Relaxed structures from a DFT study of Cl on Te's site at the intrinsic stacking fault on (111) in ZnTe (F-43m)

They can include metastable forms and reference structures, such as a clean host or a free molecule. Learned potentials proposed many of the starting structures, and made any amorphous part.

A guest at one site (ClTe95Zn96, charge +1), relaxed in r2SCAN:
192
Lattice="12.9704 -7.4884 0 0 14.9769 0 0 0 28.2747" pbc="T T T"
Te 6.499 -3.752 2.636
Te 10.815 -3.748 2.635
Te 0.006 -0.003 2.634
Te 4.329 -0.005 2.63
Te 8.653 -0.002 2.627
Te 2.165 3.739 2.634
Te 6.487 3.738 2.632
Te 10.815 3.744 2.634
Te 0.006 7.49 2.632
Te 4.328 7.484 2.627
Te 8.653 7.484 2.635
Te 2.169 11.23 2.63
Zn 8.661 -5 3.522
Zn 2.167 -1.251 3.507
Zn 6.494 -1.253 3.501
Zn 10.815 -1.249 3.504
Zn 0.005 2.49 3.513
Zn 4.325 2.489 3.511
Zn 8.652 2.493 3.502
Zn 2.167 6.237 3.502
Zn 6.489 6.235 3.504
Zn 10.816 6.239 3.513
Zn 0.007 9.986 3.511
Zn 4.332 9.98 3.501
Te 8.671 -5.006 6.183
Te 2.172 -1.254 6.165
Te 6.498 -1.254 6.153
Te 10.816 -1.249 6.157
Te 0.009 2.49 6.173
Te 4.326 2.486 6.168
Te 8.654 2.491 6.155
Te 2.169 6.236 6.155
Te 6.49 6.234 6.157
Te 10.818 6.236 6.173
Te 0.01 9.987 6.168
Te 4.335 9.977 6.153
Zn 4.339 -2.505 7.022
Zn 8.658 -2.501 7.031
Zn 2.165 1.237 7.044
Zn 6.495 1.241 7.028
Zn 10.816 1.247 7.032
Zn 0.007 4.993 7.028
Zn 4.328 4.986 7.032
Zn 8.65 4.985 7.028
Zn 2.173 8.732 7.028
Zn 6.495 8.729 7.031
Zn 0.011 12.484 7.044
Zn 10.835 -6.255 7.07
Te 4.344 -2.508 9.675
Te 8.655 -2.499 9.686
Te 2.189 1.245 9.72
Te 6.503 1.242 9.682
Te 10.818 1.245 9.687
Te 0.006 4.996 9.683
Te 4.33 4.985 9.687
Te 8.647 4.985 9.683
Te 2.176 8.724 9.682
Te 6.492 8.731 9.686
Te 0.016 12.458 9.72
Te 10.848 -6.263 9.755
Zn 10.816 -3.74 10.547
Zn 0.059 -0.034 10.538
Zn 8.647 7.48 10.547
Zn 6.5 -3.753 10.572
Zn 4.36 -0.021 10.558
Zn 8.661 -0.003 10.575
Zn 6.487 3.734 10.572
Zn 10.798 3.735 10.567
Zn 2.164 3.758 10.567
Zn 0.01 7.492 10.572
Zn 4.333 7.478 10.575
Zn 2.198 11.212 10.558
Te 6.505 -3.756 13.232
Te 10.827 -3.702 13.218
Cl 0.23 -0.133 13.161
Te 4.339 -0.032 13.216
Te 8.656 0.026 13.234
Te 2.128 3.705 13.225
Te 6.483 3.742 13.231
Te 10.825 3.793 13.225
Te 0.001 7.491 13.231
Te 4.306 7.468 13.234
Te 8.619 7.451 13.218
Te 2.198 11.235 13.216
Zn 4.356 -2.515 14.145
Zn 8.64 -2.464 14.137
Zn 2.223 1.224 14.109
Zn 6.484 1.254 14.137
Zn 10.826 1.273 14.134
Zn 4.31 4.964 14.134
Zn 2.156 8.734 14.137
Zn 6.454 8.726 14.137
Zn 0.051 12.439 14.109
Zn 0.019 5.013 14.168
Zn 8.638 4.965 14.168
Zn 10.415 -6.014 14.285
Te 2.142 1.236 16.743
Te 0.001 12.504 16.743
Te 10.8 -6.235 16.828
Te 4.328 -2.499 16.785
Te 8.642 -2.487 16.784
Te 12.966 -2.488 16.801
Te 6.477 1.25 16.783
Te 10.807 1.257 16.781
Te 4.315 4.989 16.781
Te 8.638 4.992 16.801
Te 2.156 8.743 16.783
Te 6.475 8.736 16.784
Zn 6.487 -3.745 17.684
Zn 10.799 -3.715 17.699
Zn 0.019 -0.011 17.683
Zn 4.318 -0.003 17.666
Zn 8.643 0.011 17.679
Zn 12.966 0.015 17.686
Zn 2.157 3.741 17.668
Zn 6.47 3.74 17.686
Zn 10.809 3.75 17.668
Zn 4.312 7.487 17.679
Zn 8.616 7.482 17.699
Zn 2.162 11.239 17.666
Te 12.963 -7.484 20.312
Te 6.481 -3.742 20.319
Te 10.802 -3.738 20.33
Te 4.315 0.004 20.305
Te 8.643 0.006 20.316
Te 12.966 0.003 20.321
Te 2.16 3.737 20.307
Te 6.481 3.746 20.321
Te 10.814 3.749 20.307
Te 4.317 7.489 20.316
Te 8.638 7.491 20.33
Te 2.154 11.238 20.305
Zn 8.639 -4.988 21.213
Zn 12.968 -4.986 21.205
Zn 2.16 -1.247 21.201
Zn 6.479 -1.243 21.198
Zn 10.803 -1.239 21.211
Zn 4.321 2.495 21.205
Zn 8.649 2.502 21.199
Zn 2.157 6.236 21.199
Zn 6.474 6.24 21.211
Zn 10.802 6.239 21.205
Zn -0.001 9.987 21.205
Zn 4.316 9.987 21.198
Te 2.161 -1.248 23.842
Te 6.483 -1.246 23.842
Te -0.001 2.496 23.846
Te 4.322 2.495 23.845
Te 8.649 2.499 23.842
Te 2.16 6.237 23.842
Te 10.809 6.241 23.846
Te 0 9.986 23.845
Te 4.321 9.985 23.842
Te 8.645 -4.991 23.852
Te 10.807 -1.246 23.851
Te 6.482 6.24 23.851
Zn 10.808 -6.24 24.732
Zn 4.323 -2.496 24.729
Zn 8.644 -2.494 24.731
Zn 2.161 1.247 24.73
Zn 6.487 1.249 24.726
Zn 10.809 1.252 24.731
Zn -0.001 4.992 24.732
Zn 4.32 4.99 24.731
Zn 8.646 4.993 24.732
Zn 2.161 8.734 24.726
Zn 6.482 8.738 24.731
Zn 0.001 12.481 24.73
Te 10.811 -6.242 27.377
Te 4.328 -2.499 27.376
Te 8.65 -2.497 27.377
Te 2.164 1.245 27.376
Te 6.488 1.247 27.373
Te 10.812 1.25 27.376
Te 0.002 4.991 27.378
Te 4.323 4.989 27.376
Te 8.649 4.991 27.378
Te 2.164 8.735 27.373
Te 6.487 8.735 27.377
Te 0.003 12.48 27.376
Zn 6.491 -3.747 28.259
Zn 10.811 -3.746 28.258
Zn 0.003 -0.002 28.257
Zn 4.327 -0.002 28.254
Zn 8.65 0 28.252
Zn 2.163 3.741 28.258
Zn 6.486 3.741 28.256
Zn 10.812 3.745 28.258
Zn 0.003 7.489 28.256
Zn 4.325 7.486 28.252
Zn 8.65 7.487 28.258
Zn 2.165 11.231 28.254

A guest at one site (ClTe95Zn96, charge +1), relaxed in r2SCAN:
192
Lattice="12.9704 -7.4884 0 0 14.9769 0 0 0 28.2747" pbc="T T T"
Te 6.486 -3.744 2.624
Te 10.809 -3.744 2.623
Te 0 0 2.623
Te 4.324 0 2.623
Te 8.647 0 2.624
Te 2.162 3.744 2.623
Te 6.486 3.744 2.623
Te 10.809 3.744 2.624
Te 0 7.489 2.624
Te 4.324 7.489 2.624
Te 8.647 7.489 2.624
Te 2.162 11.232 2.623
Zn 8.647 -4.992 3.501
Zn 2.162 -1.248 3.5
Zn 6.486 -1.248 3.5
Zn 10.809 -1.248 3.501
Zn 0 2.496 3.5
Zn 4.324 2.496 3.5
Zn 8.647 2.496 3.501
Zn 2.162 6.241 3.5
Zn 6.486 6.24 3.501
Zn 10.809 6.24 3.5
Zn 0.001 9.985 3.501
Zn 4.324 9.985 3.501
Te 8.646 -4.992 6.152
Te 2.162 -1.248 6.152
Te 6.486 -1.248 6.151
Te 10.808 -1.248 6.152
Te 0 2.496 6.152
Te 4.324 2.496 6.152
Te 8.648 2.497 6.152
Te 2.162 6.24 6.15
Te 6.487 6.241 6.152
Te 10.809 6.24 6.15
Te 0 9.984 6.152
Te 4.324 9.984 6.152
Zn 10.808 -6.241 7.023
Zn 4.325 -2.497 7.023
Zn 8.646 -2.496 7.027
Zn 2.162 1.248 7.021
Zn 6.487 1.248 7.023
Zn 10.809 1.248 7.028
Zn 0 4.994 7.023
Zn 4.324 4.994 7.023
Zn 8.648 4.993 7.027
Zn 2.162 8.736 7.027
Zn 6.486 8.737 7.028
Zn -0.001 12.48 7.023
Te 10.805 -6.238 9.678
Te 8.643 -2.494 9.681
Te 12.967 -2.493 9.678
Te 2.162 1.248 9.687
Te 10.809 1.248 9.683
Te 6.49 1.25 9.678
Te 4.328 4.995 9.678
Te 8.651 4.995 9.681
Te 2.162 8.732 9.681
Te 6.486 8.737 9.683
Te 0 12.476 9.678
Te 4.324 12.476 9.678
Zn 4.335 -0.006 10.541
Zn 2.162 3.757 10.541
Zn 12.96 7.482 10.541
Zn 6.486 -3.746 10.564
Zn 10.805 -3.742 10.551
Zn 8.649 0.001 10.564
Zn 6.49 3.747 10.551
Zn 10.809 3.742 10.564
Zn -0.001 7.49 10.564
Zn 4.325 7.49 10.564
Zn 8.645 7.489 10.564
Zn 2.162 11.228 10.551
Te 10.793 -3.735 13.217
Te 4.365 -0.024 13.231
Te 8.647 0.004 13.23
Te 12.967 -0.002 13.23
Te 10.812 3.743 13.23
Te 2.162 3.792 13.231
Te 6.501 3.754 13.217
Te 4.327 7.486 13.23
Te 8.647 7.492 13.23
Te 12.929 7.465 13.231
Te 2.162 11.214 13.217
Te 6.482 11.231 13.23
Zn 2.162 1.248 13.653
Zn 10.784 -6.211 14.12
Zn 8.634 -2.488 14.124
Zn 12.933 -2.49 14.12
Zn 10.809 1.248 14.127
Zn 6.51 1.278 14.12
Zn 4.362 4.999 14.12
Zn 8.66 5 14.124
Zn 2.162 8.721 14.124
Zn 6.485 8.737 14.127
Zn 0.013 12.445 14.12
Zn 4.31 12.445 14.121
Te 10.851 -6.223 16.774
Te 4.288 -2.468 16.774
Te 8.637 -2.49 16.778
Te 10.809 1.248 16.782
Te 6.443 1.266 16.774
Te 0.006 4.947 16.774
Te 4.318 4.947 16.774
Te 8.658 4.998 16.778
Te 2.162 8.725 16.778
Te 6.486 8.737 16.782
Te 0.037 12.509 16.774
Cl 2.162 1.248 17.018
Zn 6.47 -3.732 17.672
Zn 10.791 -3.733 17.689
Zn 4.34 -0.009 17.717
Zn 8.629 0.007 17.672
Zn 2.162 3.764 17.717
Zn 6.504 3.755 17.689
Zn 10.825 3.757 17.672
Zn 0.003 7.469 17.672
Zn 4.321 7.469 17.672
Zn 8.666 7.496 17.672
Zn 12.954 7.479 17.717
Zn 2.162 11.212 17.689
Te 10.801 -3.739 20.321
Te 0.021 0.012 20.327
Te 4.304 0.012 20.327
Te 8.642 0.006 20.309
Te 12.968 -0.008 20.309
Te 2.162 3.721 20.327
Te 6.493 3.749 20.321
Te 10.817 3.746 20.309
Te 4.326 7.481 20.309
Te 8.653 7.495 20.309
Te 2.162 11.224 20.321
Te 6.478 11.235 20.309
Zn 12.953 -4.982 21.221
Zn 6.487 -1.249 21.195
Zn 10.803 -1.242 21.204
Zn 4.342 2.507 21.221
Zn 8.655 2.499 21.204
Zn 12.969 2.488 21.205
Zn 2.162 6.242 21.195
Zn 6.492 6.246 21.204
Zn 10.808 6.24 21.194
Zn 4.326 9.976 21.204
Zn 8.639 9.987 21.205
Zn 2.162 13.708 21.221
Te 8.644 -4.991 23.843
Te 6.481 -1.245 23.835
Te 10.806 -1.246 23.843
Te 8.65 2.498 23.843
Te 2.162 6.235 23.835
Te 6.488 6.243 23.843
Te 10.813 6.243 23.835
Te 0 9.981 23.843
Te 4.324 9.981 23.843
Te 12.969 -4.991 23.852
Te 4.326 2.497 23.852
Te 2.162 13.727 23.852
Zn 8.644 -2.494 24.725
Zn 12.968 -2.491 24.729
Zn 2.162 1.248 24.732
Zn 6.491 1.248 24.73
Zn 10.809 1.248 24.732
Zn 4.326 4.997 24.73
Zn 8.651 4.995 24.725
Zn 12.967 4.988 24.729
Zn 2.162 8.732 24.725
Zn 6.485 8.737 24.732
Zn 10.803 8.736 24.729
Zn 4.327 12.476 24.729
Te 10.808 -6.241 27.371
Te 4.325 -2.497 27.371
Te 8.646 -2.495 27.368
Te 2.162 1.248 27.372
Te 6.487 1.248 27.371
Te 10.809 1.248 27.372
Te 0 4.993 27.371
Te 4.324 4.994 27.371
Te 8.649 4.993 27.368
Te 2.162 8.735 27.368
Te 6.485 8.737 27.372
Te -0.001 12.48 27.371
Zn 6.486 -3.744 28.253
Zn 10.808 -3.743 28.25
Zn -0.001 0 28.252
Zn 4.325 0 28.252
Zn 8.648 0 28.253
Zn 2.162 3.745 28.252
Zn 6.487 3.745 28.25
Zn 10.808 3.744 28.253
Zn 0 7.489 28.253
Zn 4.324 7.489 28.253
Zn 8.647 7.488 28.253
Zn 2.162 11.231 28.25

A guest at one site (ClTe95Zn96, charge +1), relaxed in r2SCAN:
192
Lattice="12.9704 -7.4884 0 0 14.9769 0 0 0 28.2747" pbc="T T T"
Te 6.487 -3.742 2.629
Te 10.809 -3.741 2.624
Te 0.001 0.003 2.626
Te 4.323 0.002 2.627
Te 8.647 0.002 2.628
Te 2.161 3.746 2.627
Te 6.484 3.746 2.627
Te 10.809 3.747 2.63
Te 0.001 7.493 2.629
Te 4.323 7.492 2.628
Te 8.648 7.491 2.63
Te 2.163 11.235 2.624
Zn 8.65 -4.99 3.51
Zn 2.162 -1.246 3.507
Zn 6.485 -1.245 3.507
Zn 10.811 -1.246 3.507
Zn 0 2.499 3.507
Zn 4.323 2.498 3.508
Zn 8.646 2.498 3.507
Zn 2.162 6.243 3.507
Zn 6.485 6.243 3.507
Zn 10.811 6.244 3.508
Zn 0.002 9.99 3.51
Zn 4.324 9.989 3.507
Te 8.656 -4.991 6.161
Te 2.165 -1.244 6.159
Te 6.489 -1.245 6.157
Te 10.815 -1.245 6.158
Te 0.003 2.5 6.159
Te 4.326 2.5 6.159
Te 8.648 2.499 6.157
Te 2.164 6.245 6.157
Te 6.486 6.244 6.157
Te 10.813 6.245 6.158
Te 0.004 9.995 6.161
Te 4.327 9.992 6.158
Zn 10.817 -6.239 7.043
Zn 4.328 -2.489 7.037
Zn 8.652 -2.492 7.03
Zn 6.487 1.25 7.034
Zn 2.165 1.252 7.032
Zn 10.813 1.253 7.029
Zn 0.006 4.996 7.037
Zn 4.324 4.997 7.034
Zn 8.65 4.996 7.027
Zn 2.165 8.743 7.03
Zn 6.49 8.741 7.029
Zn 0.003 12.492 7.043
Te 10.824 -6.24 9.701
Te 4.328 -2.485 9.693
Te 8.652 -2.491 9.682
Te 2.169 1.255 9.694
Te 6.489 1.251 9.689
Te 10.816 1.254 9.682
Te 0.01 4.995 9.693
Te 4.326 4.998 9.689
Te 8.654 4.999 9.679
Te 2.167 8.742 9.682
Te 6.492 8.744 9.682
Te 0.006 12.498 9.701
Zn 6.491 -3.738 10.562
Zn 10.812 -3.739 10.559
Zn 0.021 0.014 10.6
Zn 4.327 0.011 10.575
Zn 8.656 0.005 10.559
Zn 2.17 3.745 10.575
Zn 10.813 3.749 10.561
Zn 6.494 3.752 10.553
Zn 0.006 7.494 10.562
Zn 4.331 7.497 10.559
Zn 8.652 7.494 10.561
Zn 2.166 11.237 10.56
Te 6.491 -3.736 13.228
Te 10.806 -3.736 13.226
Te 8.661 0.006 13.223
Te 6.501 3.756 13.217
Te 10.812 3.75 13.226
Te 0.007 7.493 13.228
Te 4.334 7.502 13.223
Te 8.652 7.493 13.226
Te 2.165 11.23 13.226
Te 0.037 0.024 13.296
Te 4.347 0.003 13.26
Te 2.174 3.767 13.26
Zn 10.805 -6.231 14.092
Zn 8.646 -2.485 14.118
Zn 12.957 -2.485 14.111
Zn 2.218 1.283 14.088
Zn 6.517 1.269 14.104
Zn 10.819 1.253 14.118
Zn 4.356 5.014 14.104
Zn 8.656 5.001 14.12
Zn 2.169 8.734 14.118
Zn 6.492 8.747 14.118
Zn 0.004 12.477 14.092
Zn 4.324 12.468 14.111
Cl 2.383 1.378 16.692
Te 10.777 -6.202 16.762
Te 4.289 -2.458 16.768
Te 8.64 -2.491 16.776
Te 10.813 1.225 16.776
Te 6.495 1.281 16.761
Te 0.014 4.947 16.768
Te 4.355 4.989 16.761
Te 8.662 5.004 16.778
Te 2.16 8.732 16.776
Te 6.466 8.756 16.776
Te 0.015 12.438 16.762
Zn 6.468 -3.72 17.672
Zn 10.798 -3.713 17.701
Zn 4.382 0.022 17.651
Zn 8.642 -0.002 17.676
Zn 10.798 3.713 17.677
Zn 2.207 3.788 17.651
Zn 6.513 3.763 17.688
Zn 0.011 7.466 17.672
Zn 4.318 7.49 17.676
Zn 8.613 7.499 17.677
Zn 2.181 11.212 17.701
Zn 12.579 7.265 17.819
Te 10.788 -3.735 20.326
Te 4.287 0.022 20.276
Te 8.634 0.005 20.312
Te 12.963 -0.013 20.309
Te 2.16 3.706 20.276
Te 6.488 3.748 20.321
Te 10.807 3.74 20.315
Te 4.319 7.479 20.312
Te 8.64 7.493 20.315
Te 2.157 11.214 20.326
Te 6.468 11.237 20.309
Te 0.003 0.004 20.352
Zn 12.948 -4.963 21.206
Zn 6.465 -1.24 21.179
Zn 10.795 -1.237 21.212
Zn 4.332 2.503 21.209
Zn 8.644 2.496 21.211
Zn 12.959 2.48 21.209
Zn 2.156 6.223 21.179
Zn 6.481 6.242 21.211
Zn 10.784 6.229 21.221
Zn 4.324 9.971 21.212
Zn 8.626 9.987 21.209
Zn 2.174 13.698 21.206
Te 12.967 -4.992 23.84
Te 6.469 -1.242 23.823
Te 10.8 -1.245 23.847
Te 4.319 2.496 23.841
Te 8.643 2.496 23.848
Te 12.966 2.49 23.845
Te 2.156 6.227 23.823
Te 6.481 6.241 23.848
Te 4.319 9.98 23.847
Te 8.637 9.988 23.845
Te 2.158 13.729 23.84
Te 10.802 6.239 23.852
Zn 10.8 -6.236 24.729
Zn 8.632 -2.49 24.723
Zn 12.964 -2.493 24.73
Zn 2.159 1.249 24.729
Zn 6.481 1.247 24.73
Zn 10.803 1.249 24.738
Zn 4.318 4.994 24.73
Zn 8.639 4.99 24.738
Zn 12.967 4.987 24.729
Zn 2.158 8.724 24.723
Zn 6.481 8.735 24.738
Zn 4.321 12.478 24.73
Te 10.806 -6.238 27.371
Te 4.321 -2.496 27.371
Te 8.64 -2.493 27.367
Te 12.968 -2.495 27.371
Te 2.159 1.249 27.37
Te 6.481 1.248 27.371
Te 10.806 1.249 27.378
Te 4.32 4.993 27.371
Te 8.644 4.993 27.378
Te 12.969 4.993 27.371
Te 2.159 8.733 27.367
Te 6.483 8.737 27.378
Zn 12.968 -7.487 28.255
Zn 6.483 -3.742 28.258
Zn 10.803 -3.74 28.252
Zn 4.321 0 28.256
Zn 8.643 0.001 28.257
Zn 12.969 0.001 28.258
Zn 2.159 3.745 28.256
Zn 6.481 3.744 28.256
Zn 10.808 3.746 28.259
Zn 4.321 7.489 28.257
Zn 8.646 7.49 28.259
Zn 2.16 11.23 28.252

A guest at one site (ClTe95Zn96, charge +1), relaxed in r2SCAN:
192
Lattice="12.9704 -7.4884 0 0 14.9769 0 0 0 28.2747" pbc="T T T"
Te 12.969 -7.488 2.631
Te 6.483 -3.742 2.633
Te 10.808 -3.744 2.631
Te 4.321 0.002 2.63
Te 8.644 0.001 2.633
Te 12.969 0.002 2.632
Te 2.16 3.745 2.631
Te 6.483 3.746 2.628
Te 10.805 3.745 2.633
Te 4.321 7.492 2.633
Te 8.645 7.489 2.632
Te 2.159 11.234 2.628
Zn 8.646 -4.992 3.51
Zn 2.16 -1.248 3.511
Zn 6.482 -1.246 3.512
Zn 10.808 -1.247 3.51
Zn -0.001 2.497 3.511
Zn 4.322 2.498 3.511
Zn 8.642 2.497 3.513
Zn 12.968 2.499 3.511
Zn 2.16 6.242 3.51
Zn 6.481 6.242 3.511
Zn 10.807 6.242 3.51
Zn 4.32 9.989 3.513
Te 8.644 -4.991 6.16
Te 12.966 -4.99 6.163
Te 2.157 -1.245 6.163
Te 6.479 -1.245 6.162
Te 10.806 -1.246 6.16
Te 4.318 2.499 6.163
Te 8.636 2.496 6.164
Te 12.965 2.502 6.161
Te 2.157 6.244 6.16
Te 6.477 6.242 6.161
Te 10.803 6.242 6.16
Te 4.318 9.994 6.164
Zn 10.805 -6.24 7.038
Zn 4.319 -2.487 7.047
Zn 8.642 -2.493 7.031
Zn 12.968 -2.493 7.038
Zn 6.475 1.248 7.047
Zn 2.157 1.251 7.036
Zn 10.802 1.252 7.033
Zn 4.315 4.995 7.041
Zn 8.64 4.995 7.034
Zn 12.964 4.998 7.041
Zn 2.156 8.741 7.034
Zn 6.479 8.74 7.033
Te 10.803 -6.238 9.693
Te 4.316 -2.48 9.705
Te 8.638 -2.491 9.683
Te 12.966 -2.492 9.693
Te 6.467 1.247 9.705
Te 2.152 1.254 9.698
Te 10.8 1.254 9.686
Te 4.312 4.993 9.697
Te 8.64 4.996 9.686
Te 12.964 5.002 9.697
Te 2.155 8.741 9.686
Te 6.476 8.741 9.686
Zn 12.966 -7.479 10.579
Zn 6.479 -3.74 10.564
Zn 10.798 -3.738 10.557
Zn 4.301 0.013 10.605
Zn 8.64 0.004 10.564
Zn 12.962 0.007 10.563
Zn 2.151 3.744 10.579
Zn 6.48 3.749 10.563
Zn 10.801 3.749 10.566
Zn 4.315 7.493 10.566
Zn 8.636 7.493 10.563
Zn 2.155 11.235 10.563
Te 6.479 -3.74 13.23
Te 10.791 -3.734 13.22
Te 8.64 0.003 13.23
Te 12.958 0.012 13.227
Te 6.486 3.751 13.229
Te 10.801 3.751 13.231
Te 4.314 7.492 13.231
Te 8.63 7.493 13.227
Te 2.156 11.229 13.229
Te 4.284 0.023 13.3
Te 2.147 3.766 13.264
Te 12.945 7.49 13.264
Zn 10.774 -6.221 14.108
Zn 8.635 -2.49 14.123
Zn 12.936 -2.476 14.108
Zn 2.103 1.282 14.094
Zn 6.486 1.256 14.096
Zn 10.799 1.257 14.121
Zn 4.335 5.002 14.114
Zn 8.645 5.002 14.122
Zn 12.968 4.978 14.114
Zn 2.152 8.733 14.122
Zn 6.473 8.74 14.121
Zn 4.317 12.476 14.096
Cl 1.937 1.378 16.695
Te 10.796 -6.209 16.765
Te 8.63 -2.486 16.781
Te 12.937 -2.501 16.765
Te 6.515 1.285 16.765
Te 10.826 1.266 16.779
Te 4.307 4.945 16.772
Te 8.652 4.996 16.78
Te 2.161 8.731 16.78
Te 6.478 8.713 16.779
Te 4.307 12.437 16.765
Te 0.033 12.518 16.772
Zn 10.779 -3.727 17.692
Zn 8.679 0.009 17.68
Zn 2.114 3.787 17.654
Zn 6.494 3.774 17.705
Zn 10.824 3.768 17.675
Zn 0.004 7.489 17.679
Zn 4.311 7.464 17.675
Zn 8.649 7.485 17.679
Zn 12.91 7.509 17.654
Zn 2.141 11.21 17.705
Zn 6.494 11.2 17.68
Zn 4.714 -0.226 17.823
Te 10.804 -3.742 20.324
Te 0.034 0.021 20.279
Te 8.652 0.003 20.319
Te 2.161 3.704 20.279
Te 10.824 3.747 20.313
Te 6.504 3.752 20.33
Te 0.002 7.477 20.316
Te 4.329 7.474 20.313
Te 8.658 7.492 20.315
Te 2.164 11.213 20.33
Te 6.485 11.227 20.319
Te 4.319 0.003 20.355
Zn 8.648 -4.994 21.215
Zn 12.961 -4.986 21.212
Zn 6.509 -1.261 21.225
Zn 10.811 -1.248 21.215
Zn 4.344 2.524 21.21
Zn 8.666 2.497 21.212
Zn 12.968 2.481 21.215
Zn 2.165 6.222 21.182
Zn 10.827 6.247 21.183
Zn 6.497 6.25 21.215
Zn 4.333 9.968 21.212
Zn 2.148 13.697 21.21
Te 2.163 -1.249 23.844
Te 0.002 2.495 23.845
Te 4.325 2.496 23.844
Te 8.655 2.498 23.849
Te 2.165 6.226 23.827
Te 10.823 6.245 23.827
Te 4.326 9.977 23.849
Te 8.648 -4.994 23.852
Te 6.489 -1.25 23.856
Te 10.811 -1.249 23.852
Te 6.492 6.242 23.851
Te 0.002 9.978 23.851
Zn 8.653 -2.5 24.742
Zn 2.163 1.248 24.733
Zn 10.811 1.246 24.742
Zn 6.492 1.251 24.733
Zn 0.003 4.992 24.734
Zn 4.328 4.994 24.733
Zn 8.66 4.998 24.726
Zn 2.164 8.723 24.726
Zn 6.489 8.736 24.742
Zn 10.811 8.734 24.734
Zn 0.001 12.476 24.733
Zn 4.325 12.474 24.733
Te 10.81 -6.242 27.375
Te 4.323 -2.497 27.375
Te 8.647 -2.496 27.381
Te 2.163 1.248 27.374
Te 6.486 1.249 27.375
Te 10.809 1.248 27.382
Te 0.002 4.991 27.375
Te 4.324 4.993 27.375
Te 8.652 4.995 27.37
Te 2.162 8.731 27.37
Te 6.486 8.737 27.382
Te 0 12.48 27.375
Zn 6.485 -3.744 28.263
Zn 10.811 -3.745 28.26
Zn 0.001 -0.001 28.259
Zn 4.324 0 28.259
Zn 8.646 0.001 28.263
Zn 2.163 3.744 28.259
Zn 6.489 3.747 28.256
Zn 10.809 3.745 28.262
Zn 0.001 7.487 28.261
Zn 4.323 7.488 28.262
Zn 8.649 7.488 28.261
Zn 2.161 11.229 28.256
